Relaxed structures: Sc2PBi

Biaxial strain was applied to Sc2PBi in the (11-20) plane. Positive strain is tensile. Indices refer to the conventional cell of the ordered crystal (P63/mmc). The atoms and the rest of the lattice relaxed, so that the only stress is the imposed one.

Sc2PBi (P63/mmc), relaxed in optB88-vdW (VASP):
{"group": "P6_3/mmc", "cell": {"a": 3.873, "c": 13.862}, "sites": [["Bi", "2c", "1/3", "2/3", 0.25], ["P", "2a", 0, 0, 0], ["Sc", "4f", "1/3", "2/3", 0.6023]]}

Sc2PBi (P63/mmc), relaxed in r2SCAN+SOC (our DFT code):
{"group": "P6_3/mmc", "cell": {"a": 3.924, "c": 13.539}, "sites": [["Bi", "2c", "1/3", "2/3", 0.25], ["P", "2a", 0, 0, 0], ["Sc", "4f", "1/3", "2/3", 0.6048]]}

Sc2PBi (P63/mmc), relaxed in OFR2 (VASP):
{"group": "P6_3/mmc", "cell": {"a": 3.884, "c": 13.547}, "sites": [["Bi", "2c", "1/3", "2/3", 0.25], ["P", "2a", 0, 0, 0], ["Sc", "4f", "1/3", "2/3", 0.6049]]}

Sc2PBi (P63/mmc), relaxed in HISS (our DFT code):
{"group": "P6_3/mmc", "cell": {"a": 3.953, "c": 13.316}, "sites": [["Bi", "2c", "1/3", "2/3", 0.25], ["P", "2a", 0, 0, 0], ["Sc", "4f", "1/3", "2/3", 0.6076]]}

Sc2PBi (P63/mmc), relaxed in LDA (SIESTA) (doubtful: it relaxed to a cell whose proportions differ from the given one's by over 8%):
{"group": "P6_3/mmc", "cell": {"a": 3.736, "c": 14.009}, "sites": [["Bi", "2c", "1/3", "2/3", 0.25], ["P", "2a", 0, 0, 0], ["Sc", "4f", "1/3", "2/3", 0.5991]]}

Sc2PBi (P63/mmc), +0.5% biaxial strain in the (11-20) plane, relaxed in r2SCAN (our DFT code):
{"group": "Cmcm", "cell": {"a": 3.904, "b": 6.832, "c": 13.638}, "sites": [["Bi", "4c", 0, 0.3349, 0.25], ["P", "4a", 0, 0, 0], ["Sc", "8f", 0, 0.3332, 0.605]]}

Sc2PBi (P63/mmc), +0.5% biaxial strain in the (11-20) plane, relaxed in PBEsol (our DFT code):
{"group": "Cmcm", "cell": {"a": 3.741, "b": 6.571, "c": 14.107}, "sites": [["Bi", "4c", 0, 0.3371, 0.25], ["P", "4a", 0, 0, 0], ["Sc", "8f", 0, 0.3325, 0.5999]]}

Sc2PBi (P63/mmc), +0.5% biaxial strain in the (11-20) plane, relaxed in r2SCAN+SOC (our DFT code):
{"group": "Cmcm", "cell": {"a": 3.904, "b": 6.831, "c": 13.607}, "sites": [["Bi", "4c", 0, 0.335, 0.25], ["P", "4a", 0, 0, 0], ["Sc", "8f", 0, 0.3331, 0.6047]]}

Sc2PBi (P63/mmc), +0.5% biaxial strain in the (11-20) plane, relaxed in OFR2 (VASP):
{"group": "Cmcm", "cell": {"a": 3.861, "b": 6.76, "c": 13.615}, "sites": [["Bi", "4c", 0, 0.3352, 0.25], ["P", "4a", 0, 0, 0], ["Sc", "8f", 0, 0.333, 0.6046]]}

Sc2PBi (P63/mmc), +0.5% biaxial strain in the (11-20) plane, relaxed in HSE06 (our DFT code):
{"group": "Cmcm", "cell": {"a": 3.925, "b": 6.864, "c": 13.453}, "sites": [["Bi", "4c", 0, 0.3349, 0.25], ["P", "4a", 0, 0, 0], ["Sc", "8f", 0, 0.3333, 0.6066]]}

Sc2PBi (P63/mmc), +0.5% biaxial strain in the (11-20) plane, relaxed in HISS (our DFT code):
{"group": "Cmcm", "cell": {"a": 3.94, "b": 6.882, "c": 13.383}, "sites": [["Bi", "4c", 0, 0.334, 0.25], ["P", "4a", 0, 0, 0], ["Sc", "8f", 0, 0.3334, 0.6076]]}

Sc2PBi (P63/mmc), +0.5% biaxial strain in the (11-20) plane, relaxed in LDA (SIESTA) (doubtful: it relaxed to a cell whose proportions differ from the given one's by over 8%):
{"group": "Cmcm", "cell": {"a": 3.709, "b": 6.503, "c": 14.079}, "sites": [["Bi", "4c", 0, 0.3366, 0.25], ["P", "4a", 0, 0, 0], ["Sc", "8f", 0, 0.3324, 0.5989]]}

Sc2PBi (P63/mmc), +1% biaxial strain in the (11-20) plane, relaxed in r2SCAN (our DFT code):
{"group": "Cmcm", "cell": {"a": 3.882, "b": 6.866, "c": 13.706}, "sites": [["Bi", "4c", 0, 0.3366, 0.25], ["P", "4a", 0, 0, 0], ["Sc", "8f", 0, 0.3331, 0.6048]]}

Sc2PBi (P63/mmc), +1% biaxial strain in the (11-20) plane, relaxed in PBEsol (our DFT code):
{"group": "Cmcm", "cell": {"a": 3.712, "b": 6.603, "c": 14.177}, "sites": [["Bi", "4c", 0, 0.3404, 0.25], ["P", "4a", 0, 0, 0], ["Sc", "8f", 0, 0.3316, 0.5996]]}

Sc2PBi (P63/mmc), +1% biaxial strain in the (11-20) plane, relaxed in r2SCAN+SOC (our DFT code):
{"group": "Cmcm", "cell": {"a": 3.883, "b": 6.865, "c": 13.675}, "sites": [["Bi", "4c", 0, 0.3367, 0.25], ["P", "4a", 0, 0, 0], ["Sc", "8f", 0, 0.333, 0.6045]]}

Sc2PBi (P63/mmc), +1% biaxial strain in the (11-20) plane, relaxed in OFR2 (VASP):
{"group": "Cmcm", "cell": {"a": 3.836, "b": 6.794, "c": 13.683}, "sites": [["Bi", "4c", 0, 0.3373, 0.25], ["P", "4a", 0, 0, 0], ["Sc", "8f", 0, 0.3327, 0.6044]]}

Sc2PBi (P63/mmc), +1% biaxial strain in the (11-20) plane, relaxed in HSE06 (our DFT code):
{"group": "Cmcm", "cell": {"a": 3.903, "b": 6.899, "c": 13.52}, "sites": [["Bi", "4c", 0, 0.3365, 0.25], ["P", "4a", 0, 0, 0], ["Sc", "8f", 0, 0.3332, 0.6065]]}

Sc2PBi (P63/mmc), +1% biaxial strain in the (11-20) plane, relaxed in LDA (SIESTA) (doubtful: it relaxed to a cell whose proportions differ from the given one's by over 8%):
{"group": "Cmcm", "cell": {"a": 3.684, "b": 6.535, "c": 14.149}, "sites": [["Bi", "4c", 0, 0.3395, 0.25], ["P", "4a", 0, 0, 0], ["Sc", "8f", 0, 0.3316, 0.5986]]}

Sc2PBi (P63/mmc), +1.5% biaxial strain in the (11-20) plane, relaxed in r2SCAN (our DFT code):
{"group": "Cmcm", "cell": {"a": 3.859, "b": 6.9, "c": 13.774}, "sites": [["Bi", "4c", 0, 0.3384, 0.25], ["P", "4a", 0, 0, 0], ["Sc", "8f", 0, 0.3329, 0.6045]]}

Sc2PBi (P63/mmc), +1.5% biaxial strain in the (11-20) plane, relaxed in PBEsol (our DFT code):
{"group": "Cmcm", "cell": {"a": 3.689, "b": 6.636, "c": 14.248}, "sites": [["Bi", "4c", 0, 0.3431, 0.25], ["P", "4a", 0, 0, 0], ["Sc", "8f", 0, 0.3308, 0.5993]]}

Sc2PBi (P63/mmc), +1.5% biaxial strain in the (11-20) plane, relaxed in optB88-vdW (VASP):
{"group": "Cmcm", "cell": {"a": 3.788, "b": 6.81, "c": 14.069}, "sites": [["Bi", "4c", 0, 0.3413, 0.25], ["P", "4a", 0, 0, 0], ["Sc", "8f", 0, 0.3318, 0.6014]]}

Sc2PBi (P63/mmc), +1.5% biaxial strain in the (11-20) plane, relaxed in r2SCAN+SOC (our DFT code):
{"group": "Cmcm", "cell": {"a": 3.86, "b": 6.899, "c": 13.742}, "sites": [["Bi", "4c", 0, 0.3384, 0.25], ["P", "4a", 0, 0, 0], ["Sc", "8f", 0, 0.3329, 0.6042]]}

Sc2PBi (P63/mmc), +1.5% biaxial strain in the (11-20) plane, relaxed in OFR2 (VASP):
{"group": "Cmcm", "cell": {"a": 3.809, "b": 6.827, "c": 13.751}, "sites": [["Bi", "4c", 0, 0.3397, 0.25], ["P", "4a", 0, 0, 0], ["Sc", "8f", 0, 0.3324, 0.604]]}

Sc2PBi (P63/mmc), +1.5% biaxial strain in the (11-20) plane, relaxed in HSE06 (our DFT code):
{"group": "Cmcm", "cell": {"a": 3.883, "b": 6.933, "c": 13.587}, "sites": [["Bi", "4c", 0, 0.338, 0.25], ["P", "4a", 0, 0, 0], ["Sc", "8f", 0, 0.3334, 0.6063]]}

Sc2PBi (P63/mmc), +1.5% biaxial strain in the (11-20) plane, relaxed in HISS (our DFT code):
{"group": "Cmcm", "cell": {"a": 3.907, "b": 6.95, "c": 13.516}, "sites": [["Bi", "4c", 0, 0.3361, 0.25], ["P", "4a", 0, 0, 0], ["Sc", "8f", 0, 0.3337, 0.6075]]}

Sc2PBi (P63/mmc), +1.5% biaxial strain in the (11-20) plane, relaxed in LDA (SIESTA) (doubtful: it relaxed to a cell whose proportions differ from the given one's by over 8%):
{"group": "Cmcm", "cell": {"a": 3.662, "b": 6.568, "c": 14.219}, "sites": [["Bi", "4c", 0, 0.3422, 0.25], ["P", "4a", 0, 0, 0], ["Sc", "8f", 0, 0.3308, 0.5984]]}

Sc2PBi (P63/mmc), +1.5% biaxial strain in the (11-20) plane, other dimensions held, relaxed in r2SCAN (our DFT code):
{"group": "Cmcm", "cell": {"a": 3.925, "b": 6.9, "c": 13.774}, "sites": [["Bi", "4c", 0, 0.3354, 0.25], ["P", "4a", 0, 0, 0], ["Sc", "8f", 0, 0.3332, 0.605]]}

Sc2PBi (P63/mmc), +1.5% biaxial strain in the (11-20) plane, other dimensions held, relaxed in PBEsol (our DFT code):
{"group": "Cmcm", "cell": {"a": 3.775, "b": 6.636, "c": 14.248}, "sites": [["Bi", "4c", 0, 0.3373, 0.25], ["P", "4a", 0, 0, 0], ["Sc", "8f", 0, 0.3325, 0.5994]]}

Sc2PBi (P63/mmc), +1.5% biaxial strain in the (11-20) plane, other dimensions held, relaxed in r2SCAN+SOC (our DFT code):
{"group": "Cmcm", "cell": {"a": 3.924, "b": 6.899, "c": 13.742}, "sites": [["Bi", "4c", 0, 0.3355, 0.25], ["P", "4a", 0, 0, 0], ["Sc", "8f", 0, 0.3332, 0.6046]]}

Sc2PBi (P63/mmc), +1.5% biaxial strain in the (11-20) plane, other dimensions held, relaxed in OFR2 (VASP):
{"group": "Cmcm", "cell": {"a": 3.883, "b": 6.827, "c": 13.751}, "sites": [["Bi", "4c", 0, 0.3356, 0.25], ["P", "4a", 0, 0, 0], ["Sc", "8f", 0, 0.3331, 0.6046]]}

Sc2PBi (P63/mmc), +1.5% biaxial strain in the (11-20) plane, other dimensions held, relaxed in HSE06 (our DFT code):
{"group": "Cmcm", "cell": {"a": 3.944, "b": 6.933, "c": 13.587}, "sites": [["Bi", "4c", 0, 0.3355, 0.25], ["P", "4a", 0, 0, 0], ["Sc", "8f", 0, 0.3335, 0.6067]]}

Sc2PBi (P63/mmc), +1.5% biaxial strain in the (11-20) plane, other dimensions held, relaxed in HISS (our DFT code):
{"group": "Cmcm", "cell": {"a": 3.953, "b": 6.95, "c": 13.516}, "sites": [["Bi", "4c", 0, 0.3348, 0.25], ["P", "4a", 0, 0, 0], ["Sc", "8f", 0, 0.3336, 0.6077]]}

Sc2PBi (P63/mmc), +1.5% biaxial strain in the (11-20) plane, other dimensions held, relaxed in LDA (SIESTA) (doubtful: it relaxed to a cell whose proportions differ from the given one's by over 8%):
{"group": "Cmcm", "cell": {"a": 3.736, "b": 6.568, "c": 14.219}, "sites": [["Bi", "4c", 0, 0.3372, 0.25], ["P", "4a", 0, 0, 0], ["Sc", "8f", 0, 0.3324, 0.5984]]}
